Relaxed structures: P2/c YTaO4(001) on P3221 SiO2(10-10)

1 cell of YTaO4(001) on 1 of SiO2(10-10), with [100] along [1-210]; the film is strained by −0.9% and −4.6% in the plane and +2.4% along its normal. The learned potential PET-MAD placed the film on the substrate, for up to three pairs of terminations. DFT then relaxed up to 6 Å on each side of the interface, with the rest of the substrate held and the rest of the film rigid, and the same atoms of each slab alone.

The interface (58 O, 15 Si, 7 Ta and 7 Y atoms), relaxed in r2SCAN+rVV10:
87
Lattice="4.874 0 0 0 5.3827 0 0 0 53.76" pbc="T T F"
O 4.473 4.505 6.813
Si 4.843 3.753 8.065
O 4.135 2.419 8.607
O 1.075 4.196 9.161
O 2.128 1.178 9.751
Si 3.595 1.794 9.996
Si 1.16 5.38 10.272
O 4.555 0.599 10.503
O 3.562 2.972 11.099
O 1.696 4.76 11.656
Si 2.619 3.579 12.259
O 1.676 2.396 12.823
O 3.544 4.193 13.424
O 4.529 1.19 13.992
Si 1.132 1.794 14.218
Si 3.569 0 14.518
O 2.092 0.604 14.744
O 1.107 2.984 15.312
O 4.112 4.779 15.91
Si 0.173 3.588 16.478
O 4.112 2.398 17.047
O 1.107 4.193 17.645
O 2.092 1.19 18.213
Si 3.569 1.794 18.439
Si 1.132 0 18.739
O 4.529 0.604 18.965
O 3.544 2.984 19.533
O 1.675 4.779 20.131
Si 2.61 3.588 20.7
O 1.675 2.398 21.268
O 3.544 4.193 21.866
O 4.529 1.19 22.434
Si 1.132 1.794 22.66
Si 3.569 0.001 22.959
O 2.091 0.603 23.185
O 1.104 2.982 23.758
O 4.116 4.783 24.352
Si 0.174 3.593 24.922
O 4.117 2.417 25.517
O 1.107 4.188 26.091
O 2.07 1.187 26.549
Si 3.508 1.851 26.894
Si 1.135 0.024 27.142
O 4.46 0.575 27.391
O 3.357 2.969 28.04
O 1.591 4.884 28.61
O 0.888 2.069 29.074
Ta 2.17 3.144 29.65
Y 4.666 0.312 29.894
O 3.266 1.917 30.564
O 0.892 3.92 31.029
O 3.221 4.509 31.13
O 0.776 1.104 31.663
Y 4.335 2.785 32.413
Ta 1.919 5.229 32.43
O 3.038 1.081 33.252
O 0.609 4.535 33.701
O 2.926 3.877 33.846
O 0.495 1.948 34.273
Y 4.062 0.254 35.114
Ta 1.625 3.14 35.116
O 2.756 1.947 35.958
O 0.325 3.867 36.385
O 2.639 4.546 36.538
O 0.205 1.082 36.966
Y 3.776 2.778 37.808
Ta 1.34 5.276 37.807
O 2.47 1.087 38.649
O 0.04 4.547 39.078
O 2.352 3.869 39.23
O 4.795 1.948 39.658
Y 3.488 0.254 40.499
Ta 1.051 3.14 40.501
O 2.182 1.947 41.343
O 4.634 3.93 41.7
O 2.094 4.529 41.991
O 4.566 1.169 42.33
Y 3.241 2.805 43.207
Ta 0.795 5.342 43.183
O 1.899 1.153 44.099
O 4.388 4.495 44.282
O 1.92 3.943 44.822
O 4.241 1.886 45.109
Y 3.089 0.222 45.892
Ta 0.655 2.985 45.917
O 1.697 1.793 46.85
O 4.635 4.225 46.944

The strained slab of P2/c YTaO4(001) alone (28 O, 7 Ta and 7 Y atoms), relaxed in r2SCAN+rVV10:
42
Lattice="4.874 0 0 0 5.3827 0 0 0 32" pbc="T T F"
O 2.91 4.245 6.88
O 0.989 1.831 6.979
Y 4.485 0.235 7.905
Ta 2.043 3.004 7.922
O 3.334 1.882 8.701
O 0.763 3.962 9.011
O 3.166 4.481 9.521
O 0.805 1.171 9.705
Y 4.321 2.806 10.603
Ta 1.891 5.336 10.626
O 2.995 1.167 11.476
O 0.586 4.535 11.818
O 2.924 3.933 12.103
O 0.502 1.949 12.464
Y 4.069 0.256 13.305
Ta 1.631 3.142 13.307
O 2.763 1.948 14.149
O 0.332 3.869 14.576
O 2.646 4.548 14.73
O 0.212 1.084 15.157
Y 3.783 2.78 15.999
Ta 1.347 5.277 15.998
O 2.477 1.088 16.841
O 0.047 4.549 17.269
O 2.359 3.871 17.422
O 4.802 1.949 17.849
Y 3.495 0.256 18.691
Ta 1.058 3.142 18.692
O 2.189 1.948 19.534
O 4.641 3.932 19.892
O 2.101 4.531 20.182
O 4.573 1.171 20.521
Y 3.248 2.806 21.398
Ta 0.802 5.344 21.374
O 1.905 1.155 22.29
O 4.395 4.497 22.473
O 1.927 3.944 23.013
O 4.248 1.888 23.3
Y 3.095 0.224 24.083
Ta 0.661 2.986 24.108
O 1.704 1.794 25.041
O 4.642 4.227 25.135

The interface (58 O, 15 Si, 7 Ta and 7 Y atoms), relaxed in r2SCAN+rVV10:
87
Lattice="4.874 0 0 0 5.3827 0 0 0 53.76" pbc="T T F"
O 0.984 3.945 7.078
O 2.753 0.761 7.316
Si 1.468 5.165 7.867
Si 3.839 1.584 8.085
O 0.406 1.032 8.174
O 3.558 2.802 9.029
O 1.97 4.863 9.431
Si 2.636 3.586 10.127
O 1.626 2.469 10.702
O 3.572 4.16 11.313
O 4.532 1.18 11.836
Si 1.129 1.802 12.081
Si 3.569 0 12.382
O 2.092 0.604 12.608
O 1.107 2.984 13.176
O 4.112 4.779 13.774
Si 0.173 3.588 14.342
O 4.112 2.398 14.911
O 1.107 4.193 15.509
O 2.092 1.19 16.077
Si 3.569 1.794 16.303
Si 1.132 0 16.603
O 4.529 0.604 16.829
O 3.544 2.984 17.397
O 1.675 4.779 17.995
Si 2.61 3.588 18.564
O 1.675 2.398 19.132
O 3.544 4.193 19.73
O 4.529 1.19 20.298
Si 1.132 1.794 20.524
Si 3.569 0 20.824
O 2.092 0.604 21.05
O 1.107 2.984 21.618
O 4.143 4.803 22.215
Si 0.194 3.607 22.79
O 4.116 2.498 23.449
O 1.147 4.164 23.957
O 2.133 1.17 24.241
Si 3.54 1.766 24.755
Si 1.215 0.052 24.939
O 4.609 0.633 25.24
O 3.229 2.7 26.031
O 2 4.992 26.273
Si 2.576 3.735 27.095
O 1.414 3.127 28.056
O 3.77 3.95 28.186
O 1.411 0.426 28.717
Ta 0.359 4.523 29.384
Y 2.704 2.002 29.594
O 4.064 0.342 30.256
O 1.596 3.774 30.724
O 4.151 3.132 30.919
O 1.721 1.192 31.384
Y 3.038 4.881 32.141
Ta 0.565 2.412 32.184
O 4.342 1.171 33.009
O 1.886 3.144 33.424
O 4.434 3.775 33.596
O 1.992 0.342 34.009
Y 3.298 2.035 34.851
Ta 0.862 4.532 34.852
O 4.605 0.343 35.694
O 2.162 3.805 36.121
O 4.721 3.125 36.275
O 2.282 1.207 36.703
Ta 1.146 2.396 37.544
Y 3.585 4.894 37.545
O 0.017 1.203 38.386
O 2.446 3.125 38.814
O 0.135 3.803 38.967
O 2.565 0.342 39.395
Y 3.872 2.035 40.236
Ta 1.436 4.532 40.238
O 0.305 0.343 41.079
O 2.727 3.742 41.437
O 0.392 3.143 41.727
O 2.795 1.12 42.066
Ta 1.692 2.33 42.919
Y 4.12 4.867 42.943
O 0.588 1.136 43.836
O 2.973 3.177 44.018
O 0.567 3.729 44.558
O 3.12 0.403 44.845
Y 4.272 2.067 45.628
Ta 1.832 4.687 45.654
O 0.79 0.496 46.586
O 2.726 3.446 46.681
